Relaxed structures from a DFT study of a Ge vacancy near the interface of pseudomorphic Si0.5Ge0.5 on Si(001)

They can include metastable forms and reference structures, such as a clean host or a free molecule. Learned potentials proposed many of the starting structures, and made any amorphous part.

A periodic cell (Ge59Si180, charge -1, net moment 1 μB), relaxed in HSE06:
239
Lattice="12.174 0 0 0 12.174 0 0 0 33.1968" pbc="T T T"
Ge 7.902 0.598 0.702
Si 11.591 1.813 0.685
Si 3.042 3.02 0.749
Si 6.667 4.27 0.68
Ge 10.346 5.469 0.678
Ge 1.835 6.668 0.739
Si 5.452 7.981 0.695
Ge 9.113 9.162 0.691
Ge 0.635 10.295 0.711
Si 4.26 11.573 0.749
Ge 6.057 6.123 2.05
Ge 0.035 0.009 2.113
Si 3.638 1.208 2.137
Ge 7.244 2.458 2.121
Ge 10.996 3.622 2.112
Si 2.42 4.812 2.138
Ge 9.791 7.33 2.127
Si 4.89 9.771 2.126
Si 8.469 10.949 2.122
Si 1.225 8.487 2.158
Si 1.847 0.617 3.548
Si 5.436 1.795 3.534
Ge 9.123 3.043 3.536
Si 0.627 4.249 3.541
Ge 4.239 5.475 3.53
Ge 7.884 6.772 3.497
Si 11.628 7.858 3.55
Ge 3.055 9.151 3.546
Si 6.684 10.381 3.537
Ge 10.325 11.512 3.479
Si 6.104 0.029 4.929
Ge 9.745 1.161 4.943
Ge 8.467 4.923 4.919
Si 12.167 6.028 4.922
Si 3.633 7.294 4.938
Si 7.277 8.575 4.915
Ge 10.993 9.688 4.929
Si 2.474 11.019 4.942
Ge 1.199 2.432 4.992
Ge 4.871 3.612 4.981
Si 7.901 0.665 6.343
Ge 1.809 6.641 6.341
Ge 5.473 7.887 6.318
Si 4.297 11.618 6.303
Si 11.503 1.829 6.401
Si 3.033 3.055 6.4
Si 6.737 4.204 6.366
Ge 10.333 5.423 6.373
Ge 9.114 9.089 6.353
Ge 0.639 10.438 6.362
Si 7.765 2.582 7.724
Ge 4.874 9.782 7.716
Ge 8.596 11.027 7.736
Si 0.033 0.083 7.804
Ge 3.828 1.276 7.78
Si 10.44 3.446 7.755
Si 2.298 4.791 7.782
Ge 6.051 6.007 7.772
Si 9.669 7.242 7.774
Ge 1.176 8.524 7.755
Si 5.798 1.956 9.121
Ge 0.316 4.148 9.13
Si 4.163 5.389 9.149
Si 1.896 0.672 9.155
Si 7.937 6.515 9.176
Ge 11.474 7.928 9.191
Ge 3.034 9.153 9.18
Ge 6.749 10.346 9.158
Si 10.368 11.72 9.194
Ge 9.634 1.549 10.442
Ge 8.634 4.491 10.397
Si 4.891 3.628 10.528
Ge 7.343 8.417 10.549
Si 10.886 9.834 10.538
Si 2.415 11.022 10.523
Ge 6.19 0.082 10.572
Si 1.218 2.428 10.568
Si 12.136 6.059 10.555
Ge 3.649 7.242 10.572
Si 3.057 3.05 11.913
Ge 6.729 4.235 11.938
Ge 10.296 5.459 11.929
Si 1.792 6.61 11.934
Ge 0.583 10.381 11.918
Ge 4.247 11.632 11.914
Si 8.012 0.658 12.002
Ge 11.55 1.79 11.958
Si 5.496 7.869 11.953
Si 9.123 9.189 11.952
Si 3.642 1.268 13.33
Si 2.446 4.842 13.34
Ge 1.208 8.476 13.303
Ge 4.899 9.737 13.304
Si 8.572 10.995 13.344
Si 7.324 2.423 13.379
Ge 10.976 3.659 13.409
Ge 6.074 6.073 13.405
Ge 9.682 7.335 13.351
Si 12.144 12.155 13.381
Ge 1.824 0.617 14.725
Ge 5.472 1.836 14.77
Si 9.103 3.067 14.769
Si 0.653 4.273 14.753
Si 4.219 5.452 14.777
Si 7.908 6.674 14.794
Ge 11.539 7.943 14.786
Ge 3.065 9.074 14.754
Ge 6.74 10.389 14.751
Si 10.358 11.548 14.761
Si 6.077 0.004 16.187
Ge 9.723 1.22 16.152
Ge 1.228 2.465 16.186
Si 4.861 3.675 16.172
Si 8.519 4.866 16.161
Ge 0.022 6.071 16.183
Si 3.657 7.254 16.177
Ge 7.315 8.506 16.189
Si 10.947 9.778 16.186
Ge 2.444 10.945 16.179
Si 6.692 4.272 17.529
Si 7.886 0.601 17.557
Si 11.556 1.832 17.569
Si 3.081 3.057 17.571
Si 10.327 5.458 17.55
Si 1.855 6.703 17.576
Si 5.453 7.895 17.558
Si 9.157 9.143 17.569
Si 0.585 10.352 17.563
Si 4.285 11.564 17.568
Si 12.171 0.007 18.922
Si 3.665 1.219 18.921
Si 7.295 2.443 18.903
Si 10.945 3.651 18.925
Si 2.447 4.872 18.932
Si 6.088 6.082 18.916
Si 9.75 7.299 18.911
Si 1.216 8.528 18.92
Si 4.867 9.729 18.92
Si 8.517 10.959 18.922
Si 1.83 0.613 20.276
Si 5.484 1.831 20.282
Si 9.119 3.042 20.278
Si 0.608 4.262 20.276
Si 4.27 5.478 20.291
Si 7.917 6.698 20.271
Si 11.57 7.905 20.28
Si 3.039 9.138 20.283
Si 6.695 10.338 20.28
Si 10.343 11.571 20.281
Si 9.733 1.22 21.642
Si 1.217 2.437 21.637
Si 4.873 3.652 21.648
Si 8.52 4.872 21.637
Si 0.004 6.084 21.644
Si 3.654 7.309 21.641
Si 7.307 8.517 21.642
Si 10.954 9.738 21.634
Si 2.434 10.963 21.642
Si 6.089 12.172 21.636
Si 7.911 0.605 23.002
Si 11.563 1.829 22.998
Si 3.041 3.045 23
Si 6.699 4.263 23.004
Si 10.348 5.477 22.999
Si 1.829 6.697 23.002
Si 5.48 7.913 23.002
Si 9.133 9.128 23.001
Si 0.605 10.35 22.997
Si 4.262 11.568 22.999
Si 12.17 0.002 24.36
Si 3.651 1.219 24.359
Si 7.306 2.433 24.362
Si 10.956 3.653 24.362
Si 2.435 4.87 24.362
Si 6.087 6.087 24.364
Si 9.74 7.302 24.362
Si 1.215 8.524 24.359
Si 4.87 9.741 24.358
Si 8.521 10.954 24.362
Si 1.824 0.613 25.717
Si 5.478 1.826 25.719
Si 9.132 3.041 25.724
Si 0.608 4.266 25.721
Si 4.261 5.475 25.722
Si 7.915 6.693 25.724
Si 11.564 7.915 25.723
Si 3.043 9.132 25.716
Si 6.695 10.345 25.721
Si 10.345 11.566 25.723
Si 6.086 -0.001 27.078
Si 9.74 1.217 27.088
Si 1.218 2.441 27.08
Si 4.871 3.648 27.082
Si 8.521 4.865 27.085
Si 12.172 6.09 27.085
Si 3.648 7.304 27.076
Si 7.304 8.518 27.082
Si 10.953 9.741 27.085
Si 2.434 10.96 27.074
Si 7.908 0.608 28.443
Si 11.571 1.829 28.443
Si 3.045 3.046 28.443
Si 6.695 4.252 28.446
Si 10.347 5.476 28.446
Si 1.826 6.7 28.443
Si 5.475 7.904 28.434
Si 9.125 9.132 28.447
Si 0.611 10.355 28.436
Si 4.258 11.566 28.436
Si 0.014 0.006 29.802
Si 3.649 1.216 29.801
Si 7.297 2.425 29.813
Si 10.96 3.651 29.808
Si 2.44 4.875 29.803
Si 6.076 6.078 29.8
Si 9.729 7.301 29.804
Si 1.217 8.533 29.797
Si 4.867 9.733 29.785
Si 8.517 10.961 29.807
Si 11.563 7.917 31.149
Si 10.358 11.575 31.15
Si 1.838 0.603 31.179
Si 5.462 1.825 31.173
Si 9.131 3.035 31.163
Si 0.622 4.254 31.163
Si 4.258 5.48 31.179
Si 7.895 6.692 31.16
Si 3.049 9.133 31.155
Si 6.679 10.349 31.155
Si 9.766 1.219 32.525
Si 1.238 2.434 32.54
Si 4.841 3.646 32.546
Si 8.483 4.854 32.51
Si 0.01 6.091 32.495
Si 3.662 7.324 32.527
Si 7.269 8.52 32.51
Si 10.96 9.748 32.496
Si 2.477 10.951 32.535
Si 6.048 12.162 32.525

A periodic cell (Ge119Si360), relaxed in HSE06:
479
Lattice="12.174 12.174 0 -12.174 12.174 0 0 0 33.1968" pbc="T T T"
Si -0.586 1.816 0.69
Ge -1.829 5.467 0.681
Ge 1.837 6.667 0.726
Si -6.711 7.971 0.698
Si 5.45 7.981 0.68
Ge -3.063 9.148 0.692
Ge 9.116 9.179 0.693
Ge 0.639 10.298 0.693
Si -7.908 11.569 0.73
Si 4.261 11.577 0.737
Ge -4.269 12.767 0.682
Ge 7.904 12.776 0.705
Si -0.58 13.988 0.665
Si -9.132 15.197 0.735
Si 3.044 15.194 0.735
Si -5.508 16.445 0.661
Si 6.671 16.443 0.685
Ge -1.83 17.65 0.658
Ge 1.832 18.848 0.721
Ge 0.625 22.481 0.711
Ge 6.056 6.122 2.029
Ge -1.176 3.625 2.119
Si 2.42 4.813 2.125
Ge -6.102 6.117 2.066
Ge -2.39 7.317 2.14
Si 1.233 8.493 2.136
Si -7.281 9.768 2.11
Si 4.887 9.769 2.107
Si -3.707 10.946 2.105
Si 8.477 10.965 2.136
Ge -12.15 12.19 2.127
Ge 0.039 12.185 2.092
Si -8.526 13.38 2.108
Si 3.641 13.384 2.126
Ge -4.927 14.63 2.09
Ge 7.243 14.631 2.128
Ge -1.18 15.801 2.081
Si 2.415 16.99 2.108
Ge -2.379 19.509 2.109
Si 1.225 20.667 2.141
Si 0.635 4.257 3.538
Ge 4.242 5.478 3.511
Ge -4.278 6.741 3.545
Si -0.536 7.876 3.527
Ge -9.118 9.153 3.526
Ge 3.056 9.153 3.53
Si -5.489 10.376 3.522
Si 6.677 10.369 3.519
Ge -1.848 11.518 3.452
Ge 10.315 11.548 3.528
Si -10.305 12.79 3.522
Si 1.846 12.79 3.53
Si -6.731 13.966 3.501
Si 5.431 13.966 3.534
Ge -3.05 15.218 3.5
Ge 9.124 15.218 3.545
Si 0.623 16.428 3.504
Ge 4.222 17.65 3.507
Ge -4.288 18.945 3.471
Si -0.545 20.042 3.531
Si 0.024 6.066 4.899
Si 3.656 7.304 4.92
Si -4.898 8.579 4.913
Si 7.287 8.566 4.896
Ge -1.186 9.701 4.907
Si -9.692 11.018 4.92
Si 2.454 11.012 4.926
Si -6.081 12.201 4.899
Si 6.076 12.173 4.91
Ge -2.44 13.34 4.909
Ge 1.188 14.614 4.95
Ge -7.286 15.783 4.942
Ge -3.694 17.096 4.883
Si 0.011 18.21 4.886
Si 3.63 19.472 4.915
Ge -1.178 21.861 4.927
Ge 1.246 2.428 4.96
Ge -3.69 4.88 4.985
Ge 9.73 13.382 5.012
Ge 4.835 15.793 4.959
Ge 1.84 6.673 6.326
Ge -6.716 7.904 6.3
Ge 5.498 7.883 6.308
Ge -3.06 9.126 6.339
Si -7.879 11.622 6.284
Si 4.267 11.59 6.29
Si -4.288 12.844 6.3
Si 7.849 12.777 6.342
Si -5.427 16.383 6.322
Ge -1.82 17.602 6.319
Ge 1.815 18.815 6.321
Ge -3.053 21.229 6.342
Ge 0.658 22.598 6.344
Si -0.582 1.825 6.388
Ge -1.786 5.496 6.363
Ge 0.616 10.448 6.354
Si -0.673 14.002 6.352
Si -9.103 15.242 6.377
Si 2.998 15.221 6.377
Si 6.664 16.385 6.367
Si -1.179 3.639 7.732
Ge 1.182 8.546 7.744
Ge -7.317 9.792 7.705
Ge 4.869 9.762 7.708
Ge 8.581 10.971 7.73
Ge -3.625 11.055 7.723
Si 7.255 14.577 7.724
Si -4.436 14.75 7.675
Si -1.692 15.637 7.689
Ge 1.196 20.691 7.743
Si 2.478 4.862 7.755
Si -2.489 7.302 7.767
Si -12.098 12.239 7.793
Si -0.039 12.267 7.79
Ge 3.64 13.381 7.752
Ge -8.337 13.457 7.76
Si 2.29 16.962 7.761
Ge -6.049 18.178 7.754
Ge 6.008 18.203 7.763
Si -2.454 19.385 7.762
Si -4.301 6.692 9.122
Si 10.427 11.554 9.138
Si 5.485 13.996 9.15
Si -6.383 14.147 9.106
Ge 9.127 15.19 9.077
Ge 0.323 16.309 9.114
Si 4.136 17.565 9.147
Si -4.152 18.576 9.15
Ge 0.627 4.286 9.161
Si 4.273 5.434 9.152
Ge -0.704 8.015 9.19
Ge -9.139 9.155 9.178
Ge 3.033 9.155 9.181
Ge 6.753 10.262 9.159
Ge -5.467 10.401 9.15
Si -1.893 11.833 9.171
Si -10.25 12.848 9.152
Si 1.789 12.808 9.163
Ge -0.657 20.051 9.182
Ge -3.671 4.874 10.51
Si -1.326 9.932 10.546
Si -9.752 11.022 10.526
Si 2.388 11.008 10.528
Ge 9.75 13.354 10.545
Si -7.266 15.812 10.525
Si 4.811 15.784 10.53
Ge -3.496 16.579 10.542
Si -1.249 21.917 10.544
Si 1.29 2.448 10.566
Si 0.013 6.149 10.554
Ge 3.67 7.259 10.574
Ge 7.381 8.318 10.554
Ge -4.871 8.514 10.557
Ge 6.13 12.168 10.569
Ge -6.015 12.291 10.571
Ge -2.586 13.818 10.576
Si 1.196 14.597 10.566
Si -0.01 18.202 10.554
Ge 3.642 19.42 10.575
Ge -1.811 5.511 11.935
Si 9.136 9.153 11.948
Ge 0.564 10.394 11.93
Ge -7.933 11.637 11.928
Ge 4.212 11.596 11.941
Si -9.08 15.229 11.937
Si 3.014 15.222 11.94
Ge 6.65 16.39 11.942
Si 1.798 18.781 11.946
Ge 0.597 22.545 11.921
Ge -0.552 1.813 11.957
Si 1.82 6.65 11.957
Si -6.693 7.882 11.956
Si 5.511 7.857 11.961
Si -3.063 9.223 11.953
Si 7.944 12.778 12
Si -4.226 12.851 12.046
Ge -0.613 14.007 12.004
Ge -5.465 16.371 11.988
Ge -1.814 17.618 11.978
Si 2.449 4.852 13.341
Ge -2.483 7.367 13.35
Ge 1.208 8.499 13.324
Ge -7.283 9.742 13.316
Ge 4.897 9.717 13.323
Si 8.562 10.961 13.343
Si 3.632 13.434 13.333
Ge 1.214 20.647 13.315
Ge -1.21 3.664 13.393
Si -3.606 11.01 13.362
Si -0.041 12.162 13.397
Si -8.523 13.443 13.352
Si 7.329 14.59 13.361
Si 2.434 17.018 13.364
Ge -6.096 18.246 13.423
Ge 6.057 18.253 13.403
Ge -2.491 19.496 13.372
Si -0.015 24.327 13.377
Si -4.876 14.591 13.452
Ge -1.179 15.84 13.485
Si 0.649 4.275 14.743
Si 10.356 11.55 14.744
Ge -10.347 12.791 14.736
Ge 1.819 12.799 14.738
Si 4.217 5.447 14.79
Si -4.265 6.674 14.778
Ge -0.633 7.954 14.798
Ge 3.064 9.076 14.777
Ge -5.443 10.394 14.762
Ge 6.735 10.377 14.762
Si -1.822 11.559 14.779
Ge -6.723 14.001 14.824
Ge 5.472 14.008 14.76
Si -3.074 15.241 14.808
Si 9.1 15.239 14.76
Si 0.67 16.457 14.807
Si 4.215 17.628 14.789
Si -4.265 18.84 14.813
Ge -0.626 20.112 14.797
Ge 3.064 21.25 14.769
Ge 9.721 13.391 16.143
Ge 1.22 2.469 16.186
Si -3.656 4.868 16.15
Ge 0.017 6.069 16.181
Si 3.656 7.25 16.188
Ge -4.857 8.503 16.184
Ge 7.314 8.502 16.201
Si -1.229 9.784 16.198
Ge -9.733 10.945 16.191
Ge 2.442 10.951 16.19
Si -6.1 12.169 16.216
Si 6.079 12.181 16.184
Ge -2.451 13.394 16.182
Ge 1.236 14.635 16.215
Si 4.867 15.847 16.171
Si -7.324 15.854 16.198
Si -3.658 17.041 16.189
Ge 0.022 18.256 16.215
Si 3.658 19.429 16.188
Si -1.231 21.956 16.18
Si -1.851 5.456 17.548
Si -5.488 16.447 17.549
Si 6.696 16.446 17.526
Si -0.624 1.832 17.566
Si 1.849 6.697 17.579
Si -6.718 7.895 17.562
Si 5.45 7.893 17.568
Si -3.021 9.141 17.573
Si 0.585 10.355 17.573
Si -7.895 11.559 17.586
Si 4.288 11.571 17.571
Si -4.29 12.773 17.579
Si 7.886 12.777 17.555
Si -0.615 14.006 17.59
Si -9.108 15.233 17.584
Si 3.093 15.23 17.584
Si -1.849 17.636 17.572
Si 1.86 18.882 17.594
Si -3.015 21.319 17.573
Si 0.58 22.527 17.566
Si -0.008 0.008 18.922
Si -1.233 3.65 18.924
Si 2.439 4.872 18.943
Si -6.083 6.081 18.916
Si 6.084 6.085 18.93
Si -2.426 7.297 18.911
Si 1.215 8.526 18.922
Si -7.308 9.724 18.929
Si 4.866 9.732 18.922
Si -3.658 10.954 18.933
Si 8.515 10.962 18.922
Si -0.002 12.179 18.936
Si -8.516 13.393 18.929
Si 3.671 13.393 18.932
Si -4.882 14.617 18.918
Si 7.298 14.618 18.902
Si -1.228 15.826 18.941
Si 2.452 17.046 18.94
Si -2.426 19.479 18.922
Si 1.215 20.708 18.929
Si 0.6 4.261 20.282
Si 4.264 5.479 20.298
Si -4.257 6.697 20.273
Si -0.607 7.904 20.281
Si -9.136 9.138 20.291
Si 3.038 9.138 20.284
Si -5.481 10.336 20.289
Si 6.695 10.34 20.281
Si -1.832 11.568 20.29
Si 10.341 11.572 20.283
Si -10.351 12.786 20.28
Si 1.832 12.787 20.283
Si -6.696 14.005 20.291
Si 5.49 14.006 20.288
Si -3.057 15.217 20.289
Si 9.118 15.216 20.28
Si 0.612 16.437 20.285
Si 4.274 17.653 20.295
Si -4.259 18.876 20.28
Si -0.604 20.081 20.288
Si 1.212 2.436 21.64
Si -3.655 4.872 21.638
Si -0.001 6.084 21.646
Si 3.651 7.311 21.644
Si -4.867 8.515 21.645
Si 7.306 8.521 21.646
Si -1.22 9.734 21.639
Si -9.742 10.964 21.646
Si 2.434 10.961 21.645
Si -6.088 12.171 21.641
Si 6.091 12.172 21.639
Si -2.442 13.392 21.649
Si 9.732 13.394 21.644
Si 1.218 14.61 21.643
Si -3.655 17.048 21.643
Si 0.005 18.259 21.648
Si 3.653 19.482 21.645
Si -1.22 21.914 21.638
Si -7.304 15.827 21.654
Si 4.875 15.826 21.652
Si -0.614 1.828 23.001
Si 3.038 3.045 23.003
Si -1.829 5.477 23.001
Si 1.826 6.697 23.003
Si -6.695 7.913 23.005
Si 5.478 7.915 23.004
Si -3.043 9.127 23.004
Si 9.132 9.13 23.003
Si 0.605 10.349 23
Si -7.914 11.57 23.003
Si 4.263 11.568 23
Si -4.265 12.779 23.006
Si 7.912 12.779 23.005
Si -0.611 14.002 23.002
Si 3.043 15.219 23.003
Si -5.477 16.438 23.008
Si 6.7 16.437 23.007
Si -1.826 17.652 23.003
Si 1.829 18.87 23.006
Si 0.604 22.525 23
Si -1.219 3.653 24.362
Si 2.433 4.872 24.362
Si -6.087 6.087 24.365
Si 6.086 6.089 24.365
Si -2.436 7.302 24.364
Si 1.214 8.524 24.36
Si -7.305 9.741 24.359
Si 4.87 9.742 24.359
Si -3.654 10.953 24.363
Si 8.523 10.955 24.364
Si -0.005 12.175 24.361
Si 12.169 12.177 24.361
Si -8.524 13.395 24.361
Si 3.652 13.393 24.359
Si -4.869 14.608 24.363
Si 7.307 14.607 24.362
Si -1.218 15.827 24.363
Si 2.435 17.043 24.364
Si -2.433 19.478 24.363
Si 1.215 20.698 24.36
Si -3.043 3.041 25.723
Si 0.606 4.266 25.721
Si 4.259 5.477 25.721
Si -4.261 6.693 25.724
Si -0.611 7.914 25.723
Si -9.132 9.133 25.716
Si 3.042 9.132 25.716
Si -5.481 10.345 25.722
Si 6.695 10.347 25.72
Si -1.83 11.565 25.722
Si 10.346 11.567 25.724
Si -10.351 12.787 25.718
Si 1.824 12.786 25.717
Si -6.697 14.001 25.72
Si 5.478 14 25.718
Si -3.043 15.215 25.723
Si 0.608 16.439 25.722
Si 4.261 17.649 25.722
Si -4.259 18.868 25.723
Si -0.609 20.09 25.724
Si 1.217 2.441 27.078
Si -3.653 4.865 27.084
Si -0.003 6.09 27.084
Si 3.647 7.305 27.074
Si -4.872 8.518 27.081
Si 7.304 8.521 27.079
Si -1.222 9.74 27.082
Si -9.741 10.96 27.073
Si 2.434 10.96 27.072
Si -6.09 12.173 27.077
Si 6.087 12.174 27.076
Si -2.435 13.39 27.085
Si 9.74 13.392 27.086
Si 1.219 14.613 27.079
Si -7.304 15.825 27.081
Si 4.872 15.822 27.08
Si -3.652 17.04 27.083
Si -0.001 18.264 27.084
Si 3.648 19.478 27.074
Si -1.22 21.916 27.084
Si -0.604 1.83 28.441
Si 3.042 3.046 28.439
Si -1.828 5.476 28.443
Si 1.824 6.7 28.44
Si -6.701 7.904 28.434
Si 5.475 7.907 28.43
Si -3.049 9.129 28.443
Si 9.125 9.135 28.443
Si 0.61 10.353 28.431
Si -7.917 11.566 28.434
Si 4.259 11.567 28.433
Si -4.267 12.78 28.439
Si 7.908 12.783 28.44
Si -0.604 14.001 28.44
Si 3.046 15.22 28.439
Si -5.479 16.429 28.443
Si 6.695 16.426 28.444
Si -1.827 17.652 28.442
Si 1.827 18.875 28.441
Si 0.612 22.53 28.436
Si -1.215 3.651 29.805
Si 2.436 4.874 29.799
Si 6.077 6.083 29.794
Si -2.446 7.3 29.801
Si 1.215 8.532 29.793
Si -7.309 9.733 29.783
Si 4.869 9.735 29.781
Si -3.657 10.958 29.801
Si 8.518 10.964 29.804
Si -12.161 12.182 29.799
Si 0.013 12.177 29.797
Si -8.528 13.391 29.796
Si 3.653 13.392 29.796
Si -4.877 14.601 29.805
Si 7.299 14.601 29.81
Si -1.213 15.825 29.8
Si 2.443 17.049 29.798
Si 6.078 18.251 29.797
Si -2.445 19.479 29.797
Si 1.219 20.707 29.795
Si -0.612 7.914 31.145
Si 3.049 9.134 31.146
Si -5.493 10.344 31.148
Si -1.817 11.569 31.144
Si 10.357 11.581 31.147
Si -0.613 20.097 31.142
Si 0.619 4.253 31.161
Si 4.257 5.481 31.167
Si -4.278 6.688 31.157
Si -9.125 9.134 31.157
Si 6.68 10.354 31.151
Si -10.338 12.779 31.175
Si 1.84 12.778 31.167
Si -6.713 14 31.163
Si 5.466 14.002 31.171
Si -3.043 15.21 31.153
Si 9.131 15.21 31.162
Si 0.623 16.43 31.153
Si 4.261 17.654 31.175
Si -4.279 18.874 31.154
Si 1.233 2.434 32.538
Si -3.689 4.852 32.511
Si 0.007 6.089 32.492
Si 3.662 7.323 32.513
Si -4.903 8.515 32.505
Si 7.274 8.529 32.508
Si -1.217 9.741 32.493
Si -9.702 10.954 32.532
Si 2.481 10.955 32.521
Si -6.124 12.16 32.508
Si 6.052 12.166 32.522
Si -2.406 13.391 32.51
Si 9.766 13.396 32.526
Si 1.241 14.609 32.525
Si -7.334 15.821 32.531
Si 4.848 15.821 32.543
Si -3.691 17.031 32.494
Si 0.009 18.269 32.478
Si 3.67 19.496 32.525
Si -1.215 21.929 32.49
